Relaxed structures from a DFT study of Mo on Al's site paired with one Al vacancy in Al5Mo (R-3c)

They can include metastable forms and reference structures, such as a clean host or a free molecule. Learned potentials proposed many of the starting structures, and made any amorphous part.

A periodic cell (Al158Mo33), relaxed in r2SCAN:
191
Lattice="9.8071 5.6621 8.7374 -9.8071 5.6621 8.7374 0 -11.3243 8.7374" pbc="T T T"
Al 0.836 -1.362 2.183
Al -1.577 0.01 2.182
Al -2.553 1.437 4.211
Al -0.009 -2.823 4.299
Al 2.458 1.416 4.304
Mo -0.001 -5.66 4.366
Mo -2.458 -1.38 4.368
Mo 2.45 -1.414 4.369
Al -0.01 0.013 4.425
Mo 0.056 2.821 4.361
Mo -4.973 2.871 4.445
Al -3.288 -2.779 6.549
Al 1.603 -2.783 6.549
Al -0.844 -1.448 6.548
Al 1.67 0.011 6.546
Al -0.87 1.466 6.528
Al 1.595 2.8 6.548
Al 1.6 -5.713 6.556
Al -0.774 -4.249 6.552
Al 4.057 -1.458 6.557
Al -3.229 0.019 6.555
Al -5.738 1.466 6.573
Al 4.066 1.463 6.559
Al -3.281 2.798 6.563
Al 6.513 2.801 6.56
Al -5.685 4.256 6.578
Al -0.035 -8.511 8.684
Mo 2.447 -7.08 8.734
Al -2.456 -4.267 8.677
Al 2.434 -4.25 8.671
Mo -0.006 -2.828 8.727
Mo 4.9 -2.832 8.74
Al -4.896 -0.004 8.678
Al -0.005 0.011 8.667
Al 4.903 0.013 8.677
Mo -7.35 1.415 8.742
Mo -2.447 1.412 8.746
Mo 2.443 1.419 8.729
Mo 7.358 1.421 8.739
Al -7.361 4.248 8.678
Al -2.449 4.246 8.706
Al 2.453 4.257 8.671
Al 7.357 4.288 8.675
Mo -9.777 5.649 8.721
Mo -4.902 5.663 8.748
Mo -0.007 5.665 8.741
Al -0.033 -5.674 8.815
Al -2.451 -1.415 8.797
Al 2.446 -1.41 8.798
Al -4.889 2.837 8.805
Al -0.006 2.844 8.79
Al 4.917 2.861 8.816
Al 0.776 -9.904 10.91
Al 0.848 -7.133 10.904
Al 3.214 -5.665 10.914
Al -4.069 -4.21 10.904
Al 0.811 -4.22 10.916
Al -1.612 -2.899 10.909
Al 3.282 -2.88 10.917
Al -4.126 -1.421 10.918
Al 0.763 -1.42 10.916
Al 5.664 -1.406 10.918
Al -6.509 0.042 10.925
Al -1.608 0.039 10.918
Al 3.292 0.055 10.92
Al 8.192 0.061 10.924
Al -8.969 1.377 10.923
Al -4.058 1.37 10.927
Al 0.846 1.38 10.919
Al 5.739 1.4 10.92
Al -6.587 2.834 10.925
Al -1.675 2.832 10.925
Al 3.234 2.86 10.914
Al 8.098 2.874 10.916
Al -4.055 4.292 10.93
Al 0.874 4.309 10.915
Al 5.769 4.488 10.904
Al -6.512 5.622 10.92
Al -1.596 5.619 10.928
Al 3.381 5.692 10.907
Al -4.13 7.077 10.922
Al 0.797 7.077 10.918
Al -1.62 -8.437 10.957
Al -3.997 -7.252 10.975
Al -1.739 -5.741 10.97
Al -4.874 -5.674 13.034
Al -0.023 -5.681 13.041
Al 4.9 -5.666 13.029
Al -7.357 -1.421 13.044
Al -2.449 -1.417 13.037
Al 2.454 -1.415 13.04
Al 7.354 -1.417 13.038
Al -4.904 2.83 13.046
Al 0.01 2.84 13.038
Al 4.915 2.882 13.012
Al -2.448 7.077 13.044
Al 2.462 7.096 13.036
Mo -7.343 -4.252 13.104
Mo 2.433 -4.253 13.093
Mo -2.452 -4.211 13.095
Mo -4.903 -0.002 13.11
Mo 0.002 -0.001 13.106
Mo 4.901 0.001 13.104
Mo -2.449 4.245 13.111
Mo 2.451 4.254 13.106
Al 4.895 5.735 13.139
Mo -4.901 8.488 13.104
Mo -0.003 8.491 13.107
Mo -2.468 -7.126 13.217
Al 2.45 -7.078 13.166
Al -4.903 -2.831 13.164
Al 0.001 -2.832 13.162
Al 4.898 -2.83 13.168
Al -7.359 1.413 13.171
Al -2.444 1.413 13.172
Al 2.466 1.426 13.166
Al 7.349 1.431 13.165
Al -4.906 5.664 13.174
Al 0.014 5.669 13.169
Al -0.792 -7.074 15.282
Al 4.122 -7.085 15.276
Al -3.288 -5.652 15.277
Al 1.603 -5.63 15.293
Al 6.51 -5.622 15.283
Al -5.729 -4.297 15.29
Al -0.842 -4.292 15.297
Al 4.046 -4.286 15.272
Al 8.932 -4.292 15.327
Al -8.128 -2.849 15.298
Al -3.218 -2.849 15.282
Al 1.682 -2.836 15.286
Al 6.572 -2.845 15.291
Al -5.749 -1.381 15.289
Al -0.836 -1.381 15.289
Al 4.083 -1.391 15.312
Al 8.964 -1.383 15.283
Al -3.294 -0.046 15.29
Al 1.622 -0.048 15.286
Al 6.516 -0.04 15.278
Al -5.673 1.414 15.294
Al -0.755 1.415 15.292
Al 4.151 1.416 15.287
Al -3.295 2.875 15.293
Al 1.623 2.875 15.292
Al -0.836 4.202 15.291
Al 4.08 4.22 15.273
Al -3.215 5.666 15.292
Al 1.686 5.666 15.292
Al -0.84 7.125 15.292
Al 1.627 8.46 15.288
Al -0.766 9.904 15.29
Mo 4.873 -5.699 17.391
Al -4.904 -2.839 17.409
Al 0.009 -2.84 17.413
Mo 7.35 -1.425 17.43
Al -2.447 1.41 17.411
Al 2.473 1.398 17.409
Al 0.004 5.664 17.414
Al -2.454 -4.264 17.529
Al 2.467 -4.254 17.537
Al -7.349 -4.249 17.531
Al 4.925 -2.896 17.465
Mo -2.452 -1.426 17.467
Mo 2.447 -1.426 17.467
Al -4.907 -0.005 17.535
Al 0.011 -0.012 17.54
Mo 0.007 2.827 17.478
Mo 4.907 2.831 17.467
Al -2.449 4.248 17.54
Al 2.46 4.244 17.538
Al -0.001 8.499 17.54
Al 4.926 -0.055 17.567
Al 7.246 -4.251 17.659
Al -6.515 -2.797 19.654
Al -1.597 -2.796 19.653
Al 3.398 -2.826 19.666
Al -4.057 -1.467 19.654
Al 0.875 -1.48 19.661
Al -1.677 -0.009 19.658
Al 3.253 -0.032 19.659
Al 0.861 1.446 19.658
Al -4.058 1.461 19.655
Al -1.602 2.782 19.66
Al 3.298 2.782 19.655
Al 0.766 4.245 19.661
Al 0.005 -0.004 21.779
Mo -2.451 1.41 21.843
Al -2.45 -1.42 21.906
Al 2.449 -1.417 21.902
Al 0.002 2.813 21.917
Al 1.609 0.04 24.025

A periodic cell (Al158Mo33), relaxed in r2SCAN:
191
Lattice="9.8071 5.6621 8.7374 -9.8071 5.6621 8.7374 0 -11.3243 8.7374" pbc="T T T"
Al -1.603 -0.014 2.181
Al 0.004 -2.814 4.29
Al -2.453 1.439 4.308
Al 2.451 1.418 4.302
Mo -2.45 -1.4 4.361
Mo 2.451 -1.412 4.365
Al -0.001 0.001 4.424
Mo 0.037 2.815 4.355
Mo 4.901 2.838 4.379
Al -0.769 -4.244 6.548
Al 1.605 -2.785 6.547
Al -5.749 1.647 6.53
Al 1.587 2.798 6.55
Al -3.359 2.853 6.535
Al -3.289 -2.77 6.551
Al 4.056 -1.465 6.556
Al -0.849 -1.446 6.55
Al -3.234 0.035 6.556
Al 1.669 0.006 6.55
Al -0.872 1.482 6.556
Al 4.056 1.462 6.557
Al 6.513 2.79 6.557
Al -4.907 0.048 8.649
Al -7.221 4.273 8.558
Al -0.008 -8.49 8.675
Mo 2.446 -7.078 8.737
Al -2.452 -4.255 8.678
Al 2.436 -4.251 8.671
Mo -4.9 -2.834 8.736
Mo -0.005 -2.826 8.728
Mo 4.899 -2.833 8.741
Al -0.01 0.009 8.671
Al 4.902 0.002 8.675
Mo -7.342 1.426 8.733
Mo -2.441 1.419 8.75
Mo 2.444 1.421 8.733
Mo 7.358 1.42 8.739
Al -4.89 2.916 8.745
Al -2.462 4.257 8.709
Al 2.445 4.251 8.675
Al 7.356 4.262 8.675
Mo 0.004 5.663 8.749
Al -0.021 -5.667 8.807
Al -2.462 -1.404 8.797
Al 2.442 -1.414 8.799
Al -0.019 2.847 8.792
Al 4.902 2.838 8.803
Mo -4.868 5.711 8.833
Al 0.756 -9.899 10.91
Al -4.004 -7.1 10.945
Al 0.853 -7.129 10.908
Al 3.216 -5.666 10.919
Al -4.077 -4.2 10.926
Al 0.816 -4.217 10.919
Al -6.507 -2.873 10.921
Al -1.616 -2.89 10.911
Al 3.282 -2.882 10.92
Al -4.136 -1.409 10.916
Al 0.756 -1.421 10.918
Al 5.665 -1.416 10.92
Al -6.507 0.046 10.919
Al -1.623 0.042 10.922
Al 3.289 0.046 10.92
Al -8.956 1.382 10.915
Al -4.079 1.391 10.901
Al 0.831 1.373 10.919
Al 5.748 1.376 10.922
Al -6.572 2.849 10.904
Al -1.684 2.834 10.929
Al 3.213 2.835 10.921
Al 8.13 2.853 10.913
Al -8.931 4.301 10.878
Al -4.056 4.291 10.947
Al 0.84 4.29 10.925
Al 5.741 4.295 10.924
Al -6.511 5.63 10.928
Al -1.616 5.625 10.928
Al 3.29 5.635 10.922
Al -4.122 7.091 10.943
Al 0.775 7.073 10.925
Al -1.652 -8.405 10.965
Al -1.701 -5.714 10.957
Al -0.014 -5.682 13.05
Al 4.902 -5.663 13.041
Al -7.346 -1.424 13.043
Al -2.465 -1.426 13.04
Al 2.443 -1.419 13.04
Al 7.36 -1.413 13.033
Al -4.906 2.826 13.043
Al 0 2.83 13.046
Al 4.902 2.843 13.044
Al -2.443 7.079 13.047
Al 2.459 7.1 13.042
Al -4.898 -5.733 13.093
Mo -7.331 -4.271 13.103
Mo 2.435 -4.253 13.102
Mo -2.451 -4.225 13.097
Mo -9.8 0.004 13.1
Mo -4.904 0 13.106
Mo -0.004 -0.006 13.108
Mo 4.899 0.002 13.101
Mo -2.447 4.243 13.122
Mo 2.452 4.245 13.107
Mo -0.017 8.482 13.102
Mo -2.469 -7.071 13.23
Al 2.455 -7.079 13.169
Al -4.913 -2.867 13.194
Al -0.007 -2.84 13.169
Al 4.897 -2.833 13.166
Al -7.353 1.417 13.166
Al -2.456 1.408 13.172
Al 2.45 1.416 13.169
Al 7.359 1.43 13.166
Al -4.904 5.667 13.184
Al 0.009 5.666 13.177
Al 4.888 5.682 13.184
Al -0.812 -7.074 15.288
Al 4.129 -7.073 15.293
Al -3.387 -5.699 15.307
Al 1.587 -5.627 15.294
Al 6.512 -5.612 15.291
Al -5.755 -4.456 15.323
Al -0.878 -4.314 15.307
Al 4.046 -4.289 15.286
Al -8.097 -2.867 15.296
Al -3.237 -2.871 15.293
Al 1.672 -2.836 15.289
Al 6.588 -2.829 15.273
Al -5.74 -1.404 15.292
Al -0.851 -1.391 15.289
Al 4.062 -1.37 15.287
Al 8.976 -1.377 15.275
Al -8.193 -0.057 15.286
Al -3.296 -0.054 15.292
Al 1.606 -0.047 15.291
Al 6.515 -0.034 15.274
Al -5.673 1.403 15.295
Al -0.764 1.411 15.295
Al 4.141 1.426 15.288
Al -3.296 2.87 15.296
Al 1.619 2.882 15.296
Al -0.832 4.203 15.295
Al 4.071 4.232 15.293
Al -3.214 5.663 15.297
Al 1.71 5.688 15.285
Al -0.834 7.129 15.295
Al 1.593 8.481 15.296
Al -4.913 -2.854 17.405
Al -0.001 -2.836 17.415
Al 4.917 -2.822 17.404
Mo 7.361 -1.411 17.423
Al -2.449 1.407 17.413
Al 2.464 1.405 17.411
Al 0.014 5.668 17.408
Mo 4.903 -5.662 17.467
Mo 9.793 -5.648 17.471
Al -7.35 -4.271 17.537
Al -2.459 -4.261 17.535
Al 2.449 -4.25 17.535
Al 7.371 -4.222 17.547
Mo -2.45 -1.419 17.474
Mo 2.45 -1.421 17.468
Al -4.908 -0.012 17.536
Al 0.006 -0.016 17.547
Al 4.919 -0.01 17.545
Mo 0.008 2.826 17.48
Al -2.447 4.245 17.542
Al 2.465 4.253 17.536
Al 0.025 8.515 17.533
Al 5.672 -4.261 19.63
Al 3.309 -2.782 19.636
Al -6.512 -2.806 19.652
Al -1.601 -2.794 19.658
Al -4.063 -1.463 19.657
Al 0.879 -1.465 19.69
Al -1.675 -0.01 19.665
Al 3.253 -0.025 19.665
Al 0.86 1.446 19.663
Al -4.057 1.455 19.655
Al -1.599 2.78 19.66
Al 0.774 4.248 19.657
Al -1.601 5.717 19.656
Mo 4.914 -2.887 21.751
Al 0.024 -0.018 21.781
Mo -2.448 1.413 21.84
Al -2.454 -1.416 21.905
Al 0.016 2.822 21.909
Al 2.55 -1.447 22.001
Al -0.782 -1.414 24.026
Al 1.597 0.013 24.021
Al -0.834 1.371 24.024

A periodic cell (Al158Mo33), relaxed in r2SCAN:
191
Lattice="9.8071 5.6621 8.7374 -9.8071 5.6621 8.7374 0 -11.3243 8.7374" pbc="T T T"
Al 0.839 -1.359 2.182
Al -1.612 -0.015 2.178
Al -0.003 -2.825 4.299
Al -2.46 1.436 4.31
Al 2.455 1.445 4.308
Mo -2.454 -1.397 4.361
Mo 2.447 -1.409 4.371
Al -0.002 0.01 4.429
Al -0.773 -4.249 6.547
Al -3.29 -2.78 6.547
Al 1.603 -2.782 6.546
Al -0.844 -1.447 6.546
Al 1.674 0.017 6.549
Al -5.721 1.471 6.547
Al 1.62 2.803 6.546
Al 1.604 -5.713 6.55
Al 4.057 -1.46 6.554
Al -3.213 0.023 6.554
Al 4.066 1.447 6.555
Al -0.832 1.497 6.567
Al -3.257 2.818 6.551
Al 6.503 2.796 6.557
Al -5.657 4.248 6.563
Al 4.118 4.216 6.557
Al 2.365 4.343 8.566
Al -0.012 -8.489 8.675
Mo 2.448 -7.078 8.736
Al -2.448 -4.263 8.677
Al 2.44 -4.246 8.66
Mo -4.898 -2.836 8.733
Mo -0.008 -2.824 8.718
Al -4.894 0 8.674
Al -0.005 0.006 8.672
Al 4.901 0 8.676
Mo -7.342 1.42 8.732
Mo -2.449 1.415 8.75
Mo 2.442 1.401 8.737
Mo 7.355 1.424 8.738
Al -2.442 4.248 8.706
Al -7.35 4.255 8.679
Al 7.349 4.266 8.668
Al -0.025 -5.67 8.807
Al -2.45 -1.414 8.793
Al 2.441 -1.407 8.796
Al -4.88 2.838 8.791
Al 4.875 2.847 8.796
Al 0.005 2.86 8.792
Mo -4.913 5.662 8.753
Mo -0.06 5.673 8.82
Al 0.757 -9.899 10.913
Al 0.858 -7.115 10.914
Al 3.222 -5.659 10.911
Al -4.051 -4.198 10.909
Al 0.818 -4.209 10.897
Al 5.739 -4.206 10.922
Al -6.502 -2.881 10.919
Al -1.602 -2.888 10.909
Al 3.287 -2.865 10.904
Al -4.123 -1.416 10.918
Al 0.771 -1.423 10.917
Al 5.665 -1.417 10.923
Al -6.506 0.045 10.919
Al -1.61 0.038 10.92
Al 3.286 0.051 10.918
Al 8.196 0.052 10.922
Al -8.96 1.375 10.918
Al -4.06 1.372 10.925
Al 0.83 1.373 10.917
Al 5.734 1.378 10.91
Al -6.584 2.842 10.918
Al -1.679 2.835 10.927
Al 8.116 2.847 10.918
Al 3.193 2.862 10.882
Al -4.062 4.29 10.927
Al 0.833 4.289 10.928
Al 5.735 4.294 10.913
Al -6.514 5.634 10.931
Al -1.624 5.625 10.946
Al 3.272 5.628 10.906
Al 0.767 7.082 10.939
Al -1.644 -8.415 10.951
Al 3.28 -8.428 10.953
Al -3.99 -7.118 10.97
Al -1.674 -5.723 10.984
Al 4.877 -5.671 13.042
Mo 2.457 -4.203 13.023
Al -7.348 -1.42 13.041
Al -2.442 -1.421 13.041
Al 2.45 -1.419 13.035
Al 7.348 -1.42 13.038
Al -4.905 2.831 13.043
Al 0 2.828 13.043
Al 4.891 2.83 13.03
Al -2.456 7.087 13.046
Al 2.455 7.08 13.04
Mo 0.023 -8.489 13.091
Al -4.861 -5.674 13.055
Al 0.062 -5.634 13.083
Mo -7.337 -4.256 13.103
Mo -2.44 -4.214 13.098
Mo -9.803 0.003 13.1
Mo -4.903 -0.004 13.11
Mo -0.005 0.001 13.105
Mo 4.903 0.007 13.097
Mo -2.456 4.243 13.118
Mo 2.452 4.248 13.104
Mo -4.886 8.483 13.103
Mo 0.005 8.5 13.116
Mo 4.881 8.475 13.089
Al 4.883 -2.851 13.18
Al -4.892 -2.83 13.173
Al 0.019 -2.833 13.165
Al -7.355 1.416 13.166
Al -2.451 1.408 13.173
Al 2.453 1.415 13.164
Al 7.351 1.422 13.165
Al -4.907 5.664 13.171
Al 0 5.666 13.182
Al 4.898 5.659 13.165
Mo -2.388 -7.075 13.258
Al 2.419 -6.966 13.275
Al -0.659 -7.007 15.32
Al -8.191 -5.618 15.29
Al -3.261 -5.639 15.299
Al 6.477 -5.609 15.281
Al 3.913 -4.392 15.271
Al -5.721 -4.301 15.295
Al -0.749 -4.333 15.317
Al 8.953 -4.286 15.29
Al -3.188 -2.863 15.292
Al 1.676 -2.927 15.277
Al -8.115 -2.843 15.29
Al 6.559 -2.84 15.277
Al -5.739 -1.383 15.294
Al -0.826 -1.403 15.29
Al 4.054 -1.395 15.283
Al 8.958 -1.38 15.274
Al -3.288 -0.054 15.29
Al 1.61 -0.077 15.28
Al 6.508 -0.044 15.278
Al -5.669 1.411 15.29
Al -0.759 1.406 15.293
Al 4.14 1.404 15.29
Al -3.295 2.871 15.292
Al 1.616 2.867 15.292
Al -0.838 4.197 15.295
Al 4.068 4.204 15.288
Al -3.218 5.666 15.293
Al 1.692 5.662 15.293
Al -0.843 7.129 15.296
Al 1.619 8.459 15.294
Al 4.88 -2.851 17.386
Al -4.903 -2.838 17.415
Al -0.003 -2.847 17.415
Mo 7.354 -1.417 17.434
Al -2.449 1.411 17.411
Al 2.462 1.397 17.407
Al 0.004 5.664 17.412
Mo -9.803 -5.657 17.466
Mo 4.891 -5.657 17.469
Al -2.453 -4.259 17.535
Al 2.387 -4.283 17.501
Al -7.345 -4.238 17.544
Al 7.349 -4.226 17.54
Mo -2.454 -1.419 17.472
Mo 2.447 -1.417 17.466
Al -4.904 -0.003 17.538
Al 0.005 -0.011 17.535
Al 4.919 -0.032 17.549
Mo -4.903 2.831 17.472
Mo 0.007 2.828 17.477
Al -2.451 4.247 17.541
Al 2.46 4.24 17.537
Al 0.002 8.502 17.538
Al 5.656 -4.252 19.639
Al 3.301 -2.797 19.63
Al -4.138 -4.24 19.663
Al -1.607 -2.801 19.658
Al -4.059 -1.458 19.66
Al 0.848 -1.46 19.657
Al -1.683 -0.005 19.657
Al 3.251 -0.023 19.66
Al 0.859 1.45 19.657
Al -1.602 2.781 19.657
Al 0.769 4.247 19.657
Al 0.004 -0.001 21.779
Mo -2.451 1.413 21.836
Al -2.455 -1.412 21.908
Al 2.458 -1.417 21.904
Al 0.007 2.824 21.905
Al -0.769 -1.409 24.028

A periodic cell (Al158Mo33), relaxed in r2SCAN:
191
Lattice="9.8071 5.6621 8.7374 -9.8071 5.6621 8.7374 0 -11.3243 8.7374" pbc="T T T"
Al 0.832 -1.361 2.181
Al -1.627 0 2.176
Al 0 -2.831 4.3
Al -2.468 1.419 4.299
Al 2.449 1.42 4.304
Mo -2.45 -1.399 4.365
Mo 2.45 -1.413 4.37
Al -0.002 -0.001 4.423
Mo -4.846 2.842 4.434
Mo 0.035 2.813 4.361
Al -3.287 -2.784 6.548
Al 1.609 -2.788 6.549
Al -0.839 -1.459 6.549
Al 1.604 -5.716 6.552
Al -0.77 -4.253 6.551
Al 4.061 -1.461 6.554
Al -3.218 0.01 6.558
Al 1.678 0.007 6.551
Al -5.721 1.467 6.555
Al -0.836 1.457 6.561
Al 4.063 1.47 6.557
Al -3.255 2.793 6.587
Al 1.597 2.808 6.555
Al 6.516 2.797 6.555
Al -5.662 4.252 6.582
Al -0.027 -8.496 8.678
Mo 2.445 -7.082 8.734
Al -2.453 -4.263 8.677
Al 2.435 -4.256 8.673
Mo -4.894 -2.828 8.729
Mo -0.002 -2.83 8.729
Mo 4.9 -2.834 8.739
Al -4.894 -0.001 8.675
Al -0.001 -0.003 8.676
Al 4.906 0.006 8.671
Mo -7.341 1.421 8.726
Mo 2.447 1.424 8.733
Mo 7.36 1.424 8.736
Al -7.358 4.252 8.677
Al -2.45 4.254 8.716
Al 2.443 4.282 8.679
Al 7.356 4.273 8.673
Mo -0.023 5.654 8.741
Al -0.03 -5.67 8.814
Al -2.448 -1.419 8.797
Al 2.449 -1.416 8.796
Mo -2.441 1.408 8.755
Al -4.885 2.836 8.806
Al -0.011 2.84 8.793
Al 4.904 2.85 8.804
Mo -4.906 5.666 8.755
Al 0.746 -9.901 10.91
Al 3.289 -8.457 10.921
Al 0.843 -7.132 10.909
Al 3.216 -5.669 10.922
Al -4.073 -4.206 10.904
Al 0.815 -4.221 10.92
Al -1.612 -2.896 10.909
Al 3.285 -2.886 10.919
Al -4.128 -1.42 10.918
Al 0.761 -1.425 10.916
Al 5.669 -1.418 10.915
Al -6.509 0.037 10.918
Al -1.613 0.035 10.921
Al 3.295 0.049 10.913
Al -4.062 1.369 10.928
Al 0.837 1.371 10.919
Al 5.749 1.381 10.914
Al -6.589 2.837 10.921
Al -1.685 2.83 10.929
Al 3.215 2.845 10.916
Al 8.117 2.856 10.915
Al -4.062 4.296 10.933
Al 0.834 4.275 10.924
Al 5.734 4.33 10.923
Al -6.517 5.626 10.924
Al -1.602 5.624 10.931
Al 3.256 5.62 10.915
Al 0.775 7.043 10.926
Al -1.67 -8.411 10.972
Al -4.069 -7.14 10.963
Al -1.734 -5.731 10.971
Al 2.534 7.174 12.928
Al -4.884 -5.668 13.045
Al 4.902 -5.66 13.043
Al -7.35 -1.428 13.035
Al -2.454 -1.417 13.038
Al 2.448 -1.412 13.026
Al 7.357 -1.421 13.034
Al -4.904 2.831 13.046
Al 0.002 2.829 13.045
Al 4.906 2.84 13.035
Al -2.443 7.087 13.041
Mo 4.903 -8.487 13.111
Al -0.017 -5.678 13.052
Mo -7.332 -4.259 13.097
Mo 2.436 -4.253 13.107
Mo -2.458 -4.209 13.091
Mo -9.803 0 13.099
Mo -4.905 -0.002 13.109
Mo -0.007 -0.001 13.101
Mo 4.907 0.005 13.089
Mo -2.45 4.25 13.111
Mo 2.456 4.23 13.112
Mo 0.014 8.494 13.107
Al 2.448 -7.069 13.179
Al -4.906 -2.832 13.163
Al -0.004 -2.83 13.165
Al 4.901 -2.836 13.167
Al -7.356 1.409 13.166
Al -2.451 1.411 13.174
Al 2.458 1.425 13.163
Al 7.358 1.422 13.163
Al -4.907 5.67 13.174
Al 0.03 5.675 13.169
Al 4.886 5.679 13.165
Mo -2.457 -7.091 13.251
Al -0.782 -7.071 15.297
Al 4.13 -7.064 15.297
Al -3.289 -5.639 15.292
Al 1.611 -5.59 15.333
Al 6.511 -5.61 15.291
Al -5.731 -4.295 15.296
Al -0.851 -4.287 15.3
Al 4.047 -4.269 15.302
Al 8.959 -4.293 15.289
Al -8.123 -2.851 15.288
Al -3.22 -2.846 15.283
Al 1.675 -2.824 15.28
Al 6.561 -2.837 15.3
Al -5.748 -1.381 15.29
Al -0.832 -1.382 15.293
Al 4.067 -1.365 15.267
Al 8.963 -1.385 15.274
Al -3.296 -0.045 15.292
Al 1.604 -0.026 15.268
Al 6.514 -0.037 15.274
Al -5.673 1.413 15.294
Al -0.764 1.415 15.295
Al 4.133 1.412 15.286
Al -3.292 2.876 15.294
Al 1.618 2.88 15.29
Al -0.83 4.206 15.284
Al 4.074 4.207 15.286
Al -3.211 5.669 15.29
Al 1.71 5.691 15.253
Al -0.834 7.125 15.286
Al 1.632 8.458 15.277
Al -4.906 -2.837 17.414
Al 0.024 -2.842 17.413
Mo 2.427 -1.36 17.377
Mo 7.357 -1.406 17.43
Al -2.444 1.407 17.414
Al 2.463 1.405 17.405
Al 0.018 5.661 17.399
Mo 4.898 -5.64 17.472
Al -2.454 -4.256 17.534
Al -7.358 -4.249 17.534
Al 4.841 -2.771 17.459
Mo -2.455 -1.425 17.466
Al -4.908 -0.006 17.538
Al 0.014 -0.022 17.548
Al 4.903 -0.011 17.54
Mo 0.003 2.835 17.471
Al -2.445 4.247 17.537
Al 2.46 4.244 17.534
Al 0.005 8.5 17.534
Al 7.315 -4.207 17.575
Al 2.494 -4.119 17.65
Al 0.996 -1.572 19.635
Al 3.257 -0.147 19.64
Al 0.871 1.422 19.649
Al 3.3 2.751 19.646
Al -4.13 -4.24 19.665
Al 5.489 -4.172 19.66
Al -1.574 -2.785 19.651
Al -4.05 -1.462 19.661
Al -1.658 -0.012 19.656
Al -4.05 1.453 19.654
Al -1.595 2.776 19.657
Al 0.771 4.235 19.655
Al -1.602 5.711 19.652
Al 0.846 7.033 19.651
Al 0.037 -0.034 21.747
Mo -2.452 1.413 21.842
Al 2.511 -1.454 21.867
Al -2.441 -1.411 21.903
Al 0.009 2.808 21.902
Al -0.764 -1.412 24.022
Al 1.618 0.022 24.004
Mo 0.008 0 26.198
